Relaxed structures from a DFT study of the reaction Te (adatom) + Si (top layer) → Te (top layer) + Si (adatom) (an adatom's exchange into the top layer) on clean Si(001)-2×1, strained by +1.5% in its plane

They can include metastable forms and reference structures, such as a clean host or a free molecule. Learned potentials proposed many of the starting structures, and made any amorphous part.

A slab (H32Si112Te), relaxed in r2SCAN+rVV10 with the first 64 atoms held:
145
Lattice="15.6054 0 0 0 15.6054 0 0 0 22.5" pbc="T T F"
H 1.951 0.807 6
H 5.852 0.807 6
H 9.753 0.807 6
H 13.655 0.807 6
H 1.951 3.094 6
H 5.852 3.094 6
H 9.753 3.094 6
H 13.655 3.094 6
H 1.951 4.708 6
H 5.852 4.708 6
H 9.753 4.708 6
H 13.655 4.708 6
H 1.951 6.996 6
H 5.852 6.996 6
H 9.753 6.996 6
H 13.655 6.996 6
H 1.951 8.61 6
H 5.852 8.61 6
H 9.753 8.61 6
H 13.655 8.61 6
H 1.951 10.897 6
H 5.852 10.897 6
H 9.753 10.897 6
H 13.655 10.897 6
H 1.951 12.511 6
H 5.852 12.511 6
H 9.753 12.511 6
H 13.655 12.511 6
H 1.951 14.798 6
H 5.852 14.798 6
H 9.753 14.798 6
H 13.655 14.798 6
Si 1.951 1.951 6.955
Si 5.852 1.951 6.955
Si 9.753 1.951 6.955
Si 13.655 1.951 6.955
Si 1.951 5.852 6.955
Si 5.852 5.852 6.955
Si 9.753 5.852 6.955
Si 13.655 5.852 6.955
Si 1.951 9.753 6.955
Si 5.852 9.753 6.955
Si 9.753 9.753 6.955
Si 13.655 9.753 6.955
Si 1.951 13.655 6.955
Si 5.852 13.655 6.955
Si 9.753 13.655 6.955
Si 13.655 13.655 6.955
Si 0 1.951 8.3
Si 3.901 1.951 8.3
Si 7.803 1.951 8.3
Si 11.704 1.951 8.3
Si 0 5.852 8.3
Si 3.901 5.852 8.3
Si 7.803 5.852 8.3
Si 11.704 5.852 8.3
Si 0 9.753 8.3
Si 3.901 9.753 8.3
Si 7.803 9.753 8.3
Si 11.704 9.753 8.3
Si 0 13.655 8.3
Si 3.901 13.655 8.3
Si 7.803 13.655 8.3
Si 11.704 13.655 8.3
Si 3.964 0 9.638
Si 7.789 0 9.645
Si 11.767 0 9.64
Si 15.589 0 9.646
Si 3.917 3.9 9.642
Si 7.745 3.901 9.642
Si 11.72 3.899 9.641
Si 15.547 3.898 9.634
Si 3.965 7.803 9.64
Si 7.785 7.803 9.647
Si 11.751 7.803 9.647
Si 15.588 7.803 9.645
Si 3.918 11.706 9.641
Si 7.745 11.705 9.642
Si 11.72 11.707 9.641
Si 15.546 11.707 9.634
Si 1.985 0 10.88
Si 9.788 0 10.883
Si 1.918 3.9 10.878
Si 9.727 3.9 10.886
Si 1.984 7.803 10.879
Si 9.773 7.803 10.903
Si 1.919 11.706 10.877
Si 9.727 11.705 10.886
Si 5.878 0 11.088
Si 13.68 0 11.092
Si 5.824 3.898 11.085
Si 13.632 3.891 11.076
Si 5.878 7.803 11.094
Si 13.674 7.804 11.085
Si 5.823 11.707 11.085
Si 13.632 11.715 11.076
Si 9.75 1.949 12.193
Si 1.949 1.951 12.187
Si 9.722 5.842 12.199
Si 1.951 5.851 12.184
Si 1.951 9.756 12.184
Si 9.722 9.763 12.2
Si 1.949 13.654 12.186
Si 9.752 13.656 12.192
Si 5.848 1.949 12.485
Si 13.652 1.951 12.491
Si 5.851 5.842 12.484
Si 13.674 5.839 12.465
Si 5.851 9.764 12.484
Si 13.674 9.768 12.466
Si 5.848 13.657 12.485
Si 13.653 13.655 12.492
Si 3.782 1.85 13.715
Si 11.585 1.832 13.726
Si 7.912 2.045 13.72
Si 0.115 2.051 13.716
Si 0.121 5.745 13.712
Si 7.912 5.747 13.714
Si 11.607 5.841 13.68
Si 3.785 5.951 13.71
Si 3.784 9.656 13.709
Si 11.608 9.767 13.681
Si 0.122 9.864 13.714
Si 7.911 9.857 13.714
Si 0.117 13.549 13.716
Si 7.913 13.56 13.717
Si 3.782 13.757 13.715
Si 11.585 13.774 13.727
Si 0.994 -0.002 14.443
Si 8.797 0 14.445
Si 10.653 3.848 14.45
Si 2.903 3.902 14.444
Si 0.992 7.804 14.435
Si 2.897 11.705 14.44
Si 10.655 11.759 14.453
Si 8.506 7.802 14.725
Si 10.839 7.803 14.736
Si 3.222 0.001 15.125
Si 11.027 0.001 15.147
Si 0.673 3.899 15.128
Si 8.439 3.897 15.131
Si 3.221 7.804 15.113
Si 0.669 11.706 15.142
Si 8.439 11.708 15.127
Te 9.7 7.802 16.973

A slab (H32Si112Te), relaxed in r2SCAN+rVV10 with the first 64 atoms held:
145
Lattice="15.6054 0 0 0 15.6054 0 0 0 22.5" pbc="T T F"
H 1.951 0.807 6
H 5.852 0.807 6
H 9.753 0.807 6
H 13.655 0.807 6
H 1.951 3.094 6
H 5.852 3.094 6
H 9.753 3.094 6
H 13.655 3.094 6
H 1.951 4.708 6
H 5.852 4.708 6
H 9.753 4.708 6
H 13.655 4.708 6
H 1.951 6.996 6
H 5.852 6.996 6
H 9.753 6.996 6
H 13.655 6.996 6
H 1.951 8.61 6
H 5.852 8.61 6
H 9.753 8.61 6
H 13.655 8.61 6
H 1.951 10.897 6
H 5.852 10.897 6
H 9.753 10.897 6
H 13.655 10.897 6
H 1.951 12.511 6
H 5.852 12.511 6
H 9.753 12.511 6
H 13.655 12.511 6
H 1.951 14.798 6
H 5.852 14.798 6
H 9.753 14.798 6
H 13.655 14.798 6
Si 1.951 1.951 6.955
Si 5.852 1.951 6.955
Si 9.753 1.951 6.955
Si 13.655 1.951 6.955
Si 1.951 5.852 6.955
Si 5.852 5.852 6.955
Si 9.753 5.852 6.955
Si 13.655 5.852 6.955
Si 1.951 9.753 6.955
Si 5.852 9.753 6.955
Si 9.753 9.753 6.955
Si 13.655 9.753 6.955
Si 1.951 13.655 6.955
Si 5.852 13.655 6.955
Si 9.753 13.655 6.955
Si 13.655 13.655 6.955
Si 0 1.951 8.3
Si 3.901 1.951 8.3
Si 7.803 1.951 8.3
Si 11.704 1.951 8.3
Si 0 5.852 8.3
Si 3.901 5.852 8.3
Si 7.803 5.852 8.3
Si 11.704 5.852 8.3
Si 0 9.753 8.3
Si 3.901 9.753 8.3
Si 7.803 9.753 8.3
Si 11.704 9.753 8.3
Si 0 13.655 8.3
Si 3.901 13.655 8.3
Si 7.803 13.655 8.3
Si 11.704 13.655 8.3
Si 3.951 0.004 9.65
Si 3.905 3.906 9.65
Si 7.764 3.893 9.624
Si 11.715 3.896 9.638
Si 15.543 3.902 9.643
Si 3.953 7.802 9.633
Si 7.8 7.813 9.619
Si 11.762 7.805 9.629
Si 15.584 7.805 9.642
Si 3.92 11.697 9.649
Si 7.748 11.7 9.647
Si 11.721 11.706 9.642
Si 11.763 15.604 9.637
Si 7.774 0.005 9.655
Si 15.6 0.005 9.658
Si 15.561 11.696 9.654
Si 1.988 0.03 10.924
Si 9.782 0.001 10.879
Si 1.906 3.899 10.911
Si 9.73 3.902 10.891
Si 1.973 7.792 10.883
Si 9.781 7.803 10.867
Si 1.94 11.684 10.921
Si 9.731 11.699 10.894
Si 5.851 3.867 11.038
Si 5.895 7.829 11.034
Si 5.857 0.021 11.11
Si 13.614 3.886 11.074
Si 13.666 7.802 11.074
Si 5.826 11.709 11.095
Si 13.629 11.709 11.082
Si 13.676 15.604 11.084
Si 9.747 1.947 12.194
Si 1.874 5.867 12.206
Si 9.747 5.867 12.176
Si 1.976 9.707 12.233
Si 9.763 9.736 12.182
Si 1.959 13.656 12.202
Si 9.754 13.659 12.189
Si 1.969 1.978 12.263
Si 5.917 5.851 12.334
Si 13.584 5.844 12.446
Si 13.641 1.941 12.483
Si 5.814 1.978 12.526
Si 5.86 9.742 12.485
Si 13.621 9.754 12.464
Si 5.845 13.664 12.491
Si 13.651 13.654 12.487
Si 3.873 5.833 13.469
Si 7.927 5.699 13.625
Si 7.953 9.901 13.642
Si 11.579 1.845 13.721
Si 0.087 2.054 13.723
Si 7.901 2.05 13.708
Si -0.001 5.696 13.703
Si 11.549 5.96 13.708
Si 11.571 9.638 13.72
Si 0.078 9.826 13.696
Si 0.119 13.561 13.704
Si 7.914 13.567 13.707
Si 3.785 13.768 13.73
Si 11.584 13.76 13.72
Si 3.757 2.021 13.82
Si 3.831 9.621 13.782
Si 0.978 0.021 14.437
Si 8.793 0.008 14.445
Si 10.682 3.9 14.408
Si 0.81 7.73 14.408
Si 10.701 11.701 14.41
Si 2.922 11.692 14.465
Si 2.954 4.059 14.882
Si 3.123 7.615 14.913
Si 3.193 0.046 15.073
Si 11.02 0 15.132
Si 8.454 3.905 15.088
Te 8.398 7.794 15.149
Si 0.69 11.683 15.066
Si 8.475 11.71 15.087
Si 0.571 3.905 15.154
Si 11.142 7.795 15.241
Si 4.305 5.762 15.838
